Relaxed surfaces of SnCd30Se21S11 (Cm)

Miller indices refer to the conventional cell with roughly a = 16.9 Å, b = 16.9 Å, c = 12.0 Å, beta = 90.0°. A slab's termination, or an adsorbate's site, needn't be the most stable one. Unless it was free, the lattice is the bulk crystal's, which may come from another functional.

A (11-1) slab (60 Cd, 22 S, 42 Se and 2 Sn atoms), relaxed in r2SCAN+rVV10 with the first 63 atoms held:
126
Lattice="11.9615 0 0 0.0009 16.9265 0 0 0 29.6133" pbc="T T F"
Se 10.504 0.011 11.57
Se 4.487 0.056 11.586
Cd 2.966 2.194 11.632
Cd 8.988 2.288 11.599
S 4.438 4.263 11.64
S 10.521 4.281 11.625
Cd 3.004 6.361 11.608
S 4.464 8.429 11.61
S 10.502 8.421 11.635
Cd 8.976 10.465 11.558
Se 4.461 12.63 11.573
Se 10.49 12.627 11.63
Cd 8.904 14.701 11.6
Cd 9.022 6.348 11.691
Cd 2.911 10.47 11.658
Cd 3.043 14.818 11.703
Cd 0.184 8.503 13.576
S 1.52 2.189 13.722
Se 7.471 2.171 13.739
Cd 0.07 4.261 13.655
Cd 5.904 4.31 13.711
S 1.51 6.324 13.68
S 7.454 6.35 13.701
Se 7.457 10.513 13.695
Cd 0.139 12.512 13.732
Se 7.419 14.754 13.749
Cd 5.956 0.011 13.756
Cd 0.13 0.095 13.797
Cd 5.87 8.379 13.754
Se 1.484 14.806 13.789
Cd 5.803 12.607 13.889
Se 1.724 10.509 13.956
Cd 3.122 6.427 15.657
Cd 2.933 2.198 15.85
Se 10.495 4.235 15.798
S 4.437 4.253 15.811
Cd 8.884 6.299 15.777
Se 10.523 8.464 15.847
Se 4.271 8.709 15.759
Se 4.431 0.036 15.896
Se 10.493 0.035 15.88
Cd 8.91 2.129 15.935
Cd 8.91 10.672 15.859
Se 4.221 12.422 15.936
Se 10.522 12.718 15.86
Cd 8.955 14.819 15.88
Cd 3.034 14.712 15.963
Cd 5.844 8.48 17.772
Se 1.583 10.547 17.79
Cd 5.935 4.161 17.876
Se 7.411 6.35 17.922
Se 1.486 6.398 17.919
Sn 0.054 8.539 17.946
Cd 5.819 12.743 17.936
Cd 5.952 0.063 18.049
S 1.51 2.097 17.964
S 7.449 2.118 17.986
Cd 0.005 4.12 17.96
Se 7.424 10.607 17.996
Cd 0.038 12.737 18.029
S 1.494 14.817 18.027
Se 7.457 14.825 18.039
Cd 0.062 16.913 18.045
Se 4.327 0.139 7.062
Se 10.604 12.657 7.125
Se 10.729 4.274 7.202
Se 4.522 8.377 7.223
Se 10.577 8.471 7.184
S 4.542 12.502 7.303
Se 10.791 0.016 7.403
Cd 3.644 14.753 7.615
Se 3.815 3.84 7.7
Cd 9.436 2.207 7.922
Cd 9.363 6.327 7.921
Cd 9.284 10.577 7.888
Cd 3.24 6.306 7.998
Cd 3.277 10.502 7.964
Cd 9.433 14.773 7.953
Se 1.963 2.334 9.13
Cd 5.709 0.071 9.167
Cd 5.734 4.162 9.413
Cd 11.885 8.496 9.45
Cd 5.967 12.6 9.372
Cd 11.931 12.655 9.393
Sn 0.314 0.234 9.545
Se 7.417 2.112 9.502
Cd 0.099 4.239 9.496
Cd 5.888 8.456 9.472
S 7.432 10.507 9.539
Se 1.535 14.822 9.469
Se 7.369 14.848 9.475
Se 7.389 6.266 9.59
S 1.412 10.56 9.592
S 1.372 6.439 9.683
Se 4.399 4.203 20.033
Se 10.503 8.49 20.041
Cd 2.887 2.02 20.142
Cd 8.871 2.001 20.121
Se 10.426 4.172 20.08
Cd 8.861 6.293 20.109
Se 4.452 8.52 20.07
Cd 8.924 10.756 20.134
S 4.403 12.73 20.097
S 10.483 12.751 20.083
Cd 2.934 14.816 20.147
S 4.409 16.905 20.076
S 10.443 16.913 20.057
Cd 2.912 10.671 20.152
Cd 8.981 14.821 20.215
Cd 2.945 6.388 20.265
Cd 6.385 4.217 21.708
Cd 6.431 8.524 21.72
Cd 6.335 12.74 21.652
Cd 0.397 12.755 21.708
Cd 6.306 16.849 21.681
Cd 0.335 16.871 21.708
Cd 0.392 4.188 21.798
Cd 0.533 8.545 21.82
S 1.589 10.683 22.309
S 1.575 14.824 22.285
S 7.535 14.802 22.282
Se 7.573 2.046 22.405
Se 7.649 6.36 22.423
Se 7.67 10.662 22.433
Se 1.628 2.042 22.453
Se 1.609 6.344 22.526

A (11-1) slab (60 Cd, 22 S, 42 Se and 2 Sn atoms), relaxed in r2SCAN+rVV10 with the first 61 atoms held:
126
Lattice="11.9615 0 0 0.0009 16.9265 0 0 0 29.3389" pbc="T T F"
Se 4.276 0.231 11.392
S 4.444 12.702 11.443
Se 10.502 12.684 11.43
Cd 8.891 14.748 11.409
Cd 8.916 2.194 11.491
Se 10.528 4.24 11.492
Cd 8.961 6.341 11.512
Se 4.438 8.485 11.529
Se 10.5 8.484 11.512
Cd 2.939 10.647 11.482
Se 10.53 16.913 11.48
Se 4.227 3.944 11.568
Cd 3.039 6.234 11.596
Cd 8.917 10.578 11.567
Cd 5.849 0.003 13.404
Se 1.589 2.069 13.422
Cd 5.941 12.61 13.508
Sn 0.06 0.061 13.578
Se 7.43 2.13 13.628
Cd 5.825 4.265 13.568
S 1.517 10.546 13.596
S 7.456 10.567 13.618
Cd 0.012 12.569 13.593
Se 1.493 14.847 13.551
Se 7.418 14.798 13.554
Cd 0.043 4.26 13.662
S 1.5 6.339 13.659
Se 7.463 6.347 13.671
Cd 0.068 8.435 13.677
Cd 5.958 8.511 13.682
Se 10.504 0.011 15.67
Se 4.487 0.056 15.685
Cd 2.966 2.194 15.732
Cd 8.988 2.288 15.698
S 4.438 4.263 15.74
S 10.521 4.281 15.724
Cd 3.004 6.361 15.708
S 4.464 8.429 15.709
S 10.502 8.421 15.734
Cd 8.976 10.465 15.657
Se 4.461 12.63 15.673
Se 10.49 12.627 15.73
Cd 8.904 14.701 15.699
Cd 9.022 6.348 15.79
Cd 2.911 10.47 15.758
Cd 3.043 14.818 15.803
Cd 0.184 8.503 17.676
S 1.52 2.189 17.821
Se 7.471 2.171 17.838
Cd 0.07 4.261 17.755
Cd 5.904 4.31 17.811
S 1.51 6.324 17.78
S 7.454 6.35 17.801
Se 7.457 10.513 17.795
Cd 0.139 12.512 17.831
Se 7.419 14.754 17.849
Cd 5.956 0.011 17.856
Cd 0.13 0.095 17.896
Cd 5.87 8.379 17.854
Se 1.484 14.806 17.888
Cd 5.803 12.607 17.988
Se 10.627 4.208 6.942
Se 4.553 8.476 6.989
Se 10.586 8.481 7.013
Se 4.616 4.138 7.061
S 10.522 12.71 7.143
S 4.538 16.9 7.148
S 4.508 12.71 7.192
S 10.521 16.836 7.185
Cd 9.433 2.074 7.692
Cd 3.381 6.284 7.724
Cd 9.371 6.312 7.732
Cd 9.368 10.614 7.745
Cd 3.376 14.833 7.73
Cd 3.36 10.604 7.775
Cd 9.348 14.767 7.798
Cd 3.347 2.037 7.898
Cd 0.194 0.022 9.057
Cd 0.05 4.103 9.174
Cd 11.957 8.523 9.247
Cd 0.034 12.686 9.167
Cd 5.866 8.43 9.254
Cd 5.887 12.758 9.281
Cd 5.851 16.854 9.308
Se 7.446 2.058 9.352
Cd 5.756 4.155 9.439
Se 7.393 6.283 9.409
S 1.469 10.61 9.411
Se 7.393 10.597 9.422
S 1.474 14.76 9.366
S 7.413 14.807 9.376
Se 1.457 6.351 9.454
Se 1.56 2.074 9.722
Cd 3.125 14.874 11.319
Se 1.729 10.501 18.121
Cd 3.138 6.446 19.746
Se 10.385 4.29 19.839
S 4.424 4.272 19.904
Se 10.437 8.477 19.853
Se 4.295 8.725 19.92
Se 10.446 12.699 19.91
Se 4.418 0.02 20.004
Se 10.475 0.049 19.98
Cd 2.939 2.2 19.958
Cd 8.696 6.317 20.006
Cd 8.86 2.134 20.106
Cd 8.762 10.684 20.079
Se 4.281 12.391 20.09
Cd 3.049 14.666 20.095
Cd 8.889 14.836 20.067
Cd 0.346 4.169 21.497
Cd 6.243 8.518 21.55
Sn 0.408 8.591 21.451
Cd 0.544 -0.001 21.622
Cd 6.291 4.226 21.559
Cd 6.293 12.74 21.625
Cd 0.397 12.772 21.613
Cd 6.403 0.041 21.672
S 1.626 2.192 22.133
Se 1.567 6.465 22.1
S 7.501 2.186 22.212
S 1.63 14.803 22.232
Se 7.512 6.369 22.308
Se 7.587 10.581 22.378
Se 7.63 14.831 22.372
Se 1.27 10.506 22.657

A (111) slab (60 Cd, 22 S, 42 Se and 2 Sn atoms), relaxed in r2SCAN+rVV10 with the first 63 atoms held:
126
Lattice="11.9615 0 0 -0.0125 16.9347 0 0 0 29.6438" pbc="T T F"
Cd 3.122 6.167 11.522
S 1.5 0.069 11.599
Se 7.463 0.081 11.591
Cd 3.004 2.118 11.58
Cd 9.022 2.2 11.594
S 1.51 4.189 11.621
S 7.454 4.21 11.595
Cd 8.884 6.286 11.65
Se 1.486 8.428 11.555
Se 7.411 8.431 11.603
Cd 3.036 10.68 11.587
Se 1.477 12.765 11.603
Cd 8.948 14.856 11.594
Cd 8.897 10.576 11.704
Se 7.412 12.726 11.654
Cd 3.027 14.94 11.701
Cd 5.904 4.217 13.635
Cd 0.043 0.068 13.678
S 4.438 2.146 13.679
S 10.521 2.13 13.66
Cd 0.07 4.161 13.684
S 4.437 6.317 13.695
Se 10.495 6.303 13.714
Se 10.516 14.833 13.694
Cd 5.812 16.909 13.672
Cd 5.935 8.381 13.791
Cd 0.005 8.466 13.832
Se 4.454 10.546 13.775
Se 10.484 10.603 13.778
Cd 5.796 12.861 13.802
Cd 0.132 12.704 13.896
Se 4.215 14.909 13.991
Cd 2.966 2.134 15.747
Cd 8.988 2.101 15.653
Cd 8.903 14.828 15.74
Se 7.43 0.031 15.808
S 1.52 4.224 15.756
Se 7.471 4.241 15.774
Cd 2.933 6.352 15.751
Cd 8.91 6.437 15.82
S 7.449 8.488 15.835
S 1.51 8.465 15.855
Cd 8.969 10.527 15.94
Cd 2.904 10.628 15.935
Se 7.45 12.664 15.896
Se 1.717 12.925 15.9
Se 1.577 16.759 15.868
Se 4.264 14.726 17.703
Se 4.487 2.084 17.886
Se 10.504 2.069 17.93
Cd 0.13 4.295 17.85
Cd 5.956 4.255 17.934
Se 4.431 6.395 17.913
Se 10.493 6.378 17.914
Cd 5.952 8.548 17.89
Cd 0.177 12.542 17.905
Se 10.516 14.813 17.948
Cd 5.837 16.738 17.935
Sn 0.047 16.912 17.877
Cd 0.061 8.543 17.967
S 4.457 10.575 17.976
S 10.495 10.6 17.984
Cd 5.864 12.72 18.03
Se 1.556 4.351 7.099
Se 7.327 8.445 7.105
Se 7.396 12.739 7.112
Se 7.414 4.13 7.228
S 1.378 12.78 7.181
S 1.426 0.049 7.314
S 7.467 0.11 7.274
Se 1.335 8.427 7.326
Cd 2.626 2.188 7.771
Cd 8.562 6.323 7.77
Cd 8.543 10.559 7.795
Cd 2.491 10.699 7.839
Cd 2.524 14.876 7.838
Cd 8.547 14.925 7.805
Cd 8.771 2.086 7.975
Se 4.263 6.244 9.23
Cd 6.008 0.138 9.322
Cd 0.383 4.166 9.3
Cd 5.888 8.23 9.346
Cd 0.124 12.799 9.338
Cd 0.11 0.154 9.433
Cd 5.928 4.259 9.428
Sn 0.045 8.423 9.408
Se 4.53 10.553 9.433
Cd 6.028 12.729 9.361
S 4.482 2.128 9.526
Se 10.553 6.308 9.531
Se 4.51 14.879 9.502
Se 10.52 14.899 9.484
S 10.61 2.235 9.626
Se 10.523 10.563 9.557
S 1.533 8.529 20.038
Se 7.524 8.508 20.021
S 7.505 12.675 20.027
Cd 3.149 14.625 20.016
Se 1.452 16.871 20.039
Se 7.47 16.883 20.05
Cd 3.094 2.134 20.103
Se 7.516 4.249 20.075
Se 1.539 4.266 20.057
Cd 3.056 10.589 20.111
Cd 9.068 10.655 20.124
S 1.529 12.642 20.069
Cd 9.091 6.39 20.19
Cd 3.031 6.473 20.173
Cd 8.969 14.728 20.239
Cd 8.989 2.083 20.265
Cd 5.603 12.687 21.643
Cd 5.574 8.537 21.717
Cd 11.617 8.537 21.665
Cd 11.644 12.622 21.691
Cd 5.494 16.835 21.724
Cd 5.529 4.233 21.754
Cd 11.57 4.278 21.768
Cd 11.44 16.887 21.806
S 4.333 14.73 22.24
S 4.394 10.63 22.252
S 10.395 10.587 22.264
Se 4.289 2.06 22.431
Se 10.336 2.138 22.511
Se 4.33 6.402 22.456
Se 10.378 6.43 22.48
Se 10.33 14.696 22.485

A (010) slab (60 Cd, 22 S, 42 Se and 2 Sn atoms), relaxed in r2SCAN+rVV10 with the first 61 atoms held:
126
Lattice="11.982 0 0 0.0116 16.9209 0 0 0 29.4513" pbc="T T F"
Se 4.533 4.209 11.523
Cd 3.017 6.37 11.506
Cd 8.865 6.37 11.532
Se 4.548 8.505 11.525
Se 10.41 8.489 11.504
Cd 8.942 10.707 11.478
S 4.537 12.721 11.463
Cd 8.907 14.578 11.463
Cd 3.068 14.791 11.452
S 4.542 16.861 11.479
Se 10.486 16.88 11.453
Cd 3.102 2.008 11.58
Cd 8.893 2.166 11.566
Se 10.445 4.254 11.558
Cd 11.853 12.684 13.42
Cd 6.04 0.001 13.538
Cd 0.068 8.463 13.535
Cd 6.033 12.695 13.513
S 7.463 2.114 13.642
Se 1.528 2.154 13.639
Se 1.534 10.615 13.587
S 7.469 10.574 13.584
Se 1.522 14.761 13.573
S 7.478 14.811 13.556
Cd 0.063 0.003 13.691
Cd 6.027 4.235 13.713
Se 1.516 6.301 13.653
S 7.472 6.35 13.67
Cd 6.046 8.461 13.687
Cd 11.848 4.223 13.806
Cd 3.108 10.468 15.646
Se 4.543 0.044 15.701
Se 10.404 0.028 15.722
Cd 8.937 2.247 15.748
S 4.536 8.401 15.747
Cd 8.899 10.626 15.66
Se 4.538 12.67 15.703
Se 10.451 12.715 15.668
Cd 3.023 14.83 15.72
Cd 8.87 14.83 15.694
S 4.531 4.26 15.763
Cd 8.902 6.118 15.763
Cd 3.062 6.331 15.773
Se 10.48 8.42 15.772
Cd 2.998 2.192 15.871
Se 10.588 4.216 16.04
Cd 6.082 0.032 17.841
Cd 0.041 0.248 17.841
S 7.457 2.144 17.841
Se 1.358 2.483 17.841
Cd 5.994 4.21 17.841
Se 1.343 6.213 17.841
S 7.432 6.32 17.841
Sn 0.033 8.376 17.841
Cd 5.956 8.358 17.841
Se 1.476 10.52 17.841
Se 7.452 10.529 17.841
Cd 6.06 12.771 17.841
Cd 11.897 12.785 17.841
S 7.502 14.835 17.841
Se 1.473 14.884 17.841
Se 10.289 12.725 6.405
Se 4.566 4.233 7.026
Se 10.563 4.296 7.021
Se 4.686 8.525 7.019
Se 10.547 8.538 7.076
S 4.589 12.695 7.212
S 4.527 16.812 7.193
Se 10.615 16.829 7.301
Cd 9.309 10.773 7.633
Cd 3.466 2.034 7.696
Cd 3.383 6.436 7.717
Cd 9.392 2.187 7.816
Cd 9.315 6.451 7.822
Cd 3.349 10.594 7.798
Cd 9.21 14.452 7.77
Cd 3.352 14.72 7.788
Cd 5.944 4.321 9.262
Cd 11.831 4.347 9.304
Cd 6.029 8.534 9.28
Cd 11.956 8.741 9.278
Cd 5.963 12.645 9.305
Cd 5.904 16.803 9.295
Se 1.431 2.075 9.423
Se 7.378 2.081 9.409
Se 1.427 6.444 9.406
S 7.423 6.373 9.441
S 7.485 10.612 9.394
Se 1.358 10.955 9.355
Se 1.295 14.591 9.418
S 7.408 14.778 9.435
Sn 0.052 16.804 9.385
Se 10.597 12.676 11.15
Cd 2.986 10.659 11.36
Se 10.53 4.234 19.563
Se 4.471 0.063 19.932
S 4.456 4.261 19.869
S 4.426 8.399 19.882
Se 10.51 8.403 19.93
Se 4.439 12.69 19.931
Se 10.415 0.056 19.952
Cd 2.873 2.207 19.951
Cd 8.906 2.262 20.014
Cd 8.858 6.119 19.992
Cd 2.957 6.3 20.044
Se 10.435 12.697 20.008
Cd 8.883 14.866 20.014
Cd 8.898 10.575 20.053
Cd 2.918 14.875 20.093
Cd 3.029 10.485 20.155
Cd 0.251 4.167 21.436
Cd 6.316 4.231 21.521
Cd 6.34 8.435 21.483
Cd 6.44 0.046 21.617
Cd 0.392 0.076 21.642
Cd 6.439 12.694 21.604
Cd 0.529 8.39 21.707
Cd 0.433 12.74 21.68
S 7.535 2.185 22.142
S 7.497 6.353 22.081
S 7.509 10.517 22.132
S 7.556 14.813 22.153
Se 1.667 2.19 22.309
Se 1.651 6.208 22.315
Se 1.658 10.579 22.379
Se 1.654 14.86 22.394

A (100) slab (60 Cd, 22 S, 42 Se and 2 Sn atoms), relaxed in r2SCAN+rVV10 with the first 57 atoms held:
126
Lattice="11.982 0 0 0 16.9114 0 0 0 29.5747" pbc="T T F"
Cd 0.057 4.15 11.444
Cd 6.034 4.302 11.442
Cd 6.034 12.609 11.442
Cd 0.057 12.761 11.444
Cd 6.076 0 11.473
Se 4.537 2.14 11.485
Se 10.398 2.119 11.469
Se 4.537 14.772 11.485
Se 10.398 14.792 11.469
Cd 0.035 0 11.689
Cd 3.097 6.261 13.449
Cd 3.097 10.651 13.449
Se 1.465 8.456 13.501
Se 7.441 8.456 13.509
S 7.451 0 13.585
Cd 2.992 1.97 13.633
Se 1.522 4.202 13.595
S 7.457 4.199 13.555
Cd 8.887 6.275 13.607
Cd 8.887 10.636 13.607
Se 1.522 12.71 13.595
S 7.457 12.712 13.555
Cd 2.992 14.941 13.633
Cd 8.931 2.093 13.688
Cd 8.931 14.818 13.688
Se 1.352 0 13.924
Cd 5.988 0 15.651
Se 10.582 1.801 15.657
S 4.526 2.078 15.701
Cd 11.842 4.035 15.664
Cd 6.022 4.128 15.676
Se 4.527 6.318 15.65
Se 10.439 6.283 15.695
Se 4.527 10.594 15.65
Se 10.439 10.629 15.695
Cd 6.022 12.783 15.676
Cd 11.842 12.876 15.664
S 4.526 14.833 15.701
Se 10.582 15.11 15.657
Cd 6.048 8.456 15.751
Cd 11.886 8.456 15.766
Cd 8.896 2.078 17.559
Cd 8.896 14.833 17.559
Se 1.337 0 17.654
Se 1.51 4.188 17.742
Se 1.51 12.724 17.742
S 7.427 0 17.761
Cd 3.057 2.067 17.772
S 7.466 4.171 17.791
Cd 3.012 6.335 17.811
Cd 8.859 6.309 17.811
S 7.491 8.456 17.816
Cd 3.012 10.576 17.811
Cd 8.859 10.602 17.811
S 7.466 12.741 17.791
Cd 3.057 14.844 17.772
Se 1.461 8.456 17.864
Se 4.505 2.145 7.023
Se 10.255 2.082 6.963
Se 10.531 6.624 6.981
Se 10.531 10.288 6.981
Se 4.505 14.767 7.023
Se 10.255 14.83 6.963
S 4.427 6.361 7.227
S 4.427 10.55 7.227
Cd 11.375 4.329 7.53
Cd 11.375 12.583 7.53
Cd 5.717 0 7.766
Cd 11.538 0 7.775
Cd 5.653 4.302 7.82
Cd 5.572 8.456 7.781
Cd 5.653 12.61 7.82
Cd 8.946 6.436 8.918
Cd 8.946 10.475 8.918
Cd 3.074 2.122 9.22
Cd 8.947 2.149 9.216
Se 1.452 4.205 9.243
Se 1.28 8.456 9.226
Se 1.452 12.706 9.243
Cd 3.074 14.79 9.22
Cd 8.947 14.762 9.216
Cd 2.953 6.361 9.262
Cd 2.953 10.551 9.262
S 7.559 0 9.432
S 7.571 4.317 9.431
S 7.466 8.456 9.409
S 7.571 12.594 9.431
Se 1.514 0 9.467
S 4.486 6.345 11.371
Se 10.445 6.379 11.4
Cd 5.885 8.456 11.378
Sn 11.954 8.456 11.367
Se 10.445 10.532 11.4
S 4.486 10.566 11.371
Sn 0.033 0 19.839
S 4.573 2.073 19.831
S 4.573 14.838 19.831
Cd 6.071 0 19.893
Se 10.47 2.106 19.872
Cd 6.077 4.135 19.921
Se 4.561 6.311 19.946
Se 10.448 6.295 19.949
Se 4.561 10.6 19.946
Se 10.448 10.617 19.949
Cd 6.077 12.776 19.921
Se 10.47 14.805 19.872
Cd 0.151 4.254 19.987
Cd 6.114 8.456 19.971
Cd 0.151 12.658 19.987
Cd 11.972 8.456 20.093
Cd 2.737 2.223 21.443
Cd 2.737 14.688 21.443
Cd 8.513 2.117 21.613
Cd 8.471 6.338 21.623
Cd 2.615 6.363 21.638
Cd 2.615 10.548 21.638
Cd 8.471 10.573 21.623
Cd 8.513 14.795 21.613
Se 1.402 0 22.041
S 7.335 4.206 22.118
S 7.335 12.706 22.118
S 7.348 8.456 22.179
Se 7.238 0 22.275
Se 1.382 4.188 22.319
Se 1.382 12.723 22.319
Se 1.324 8.456 22.37
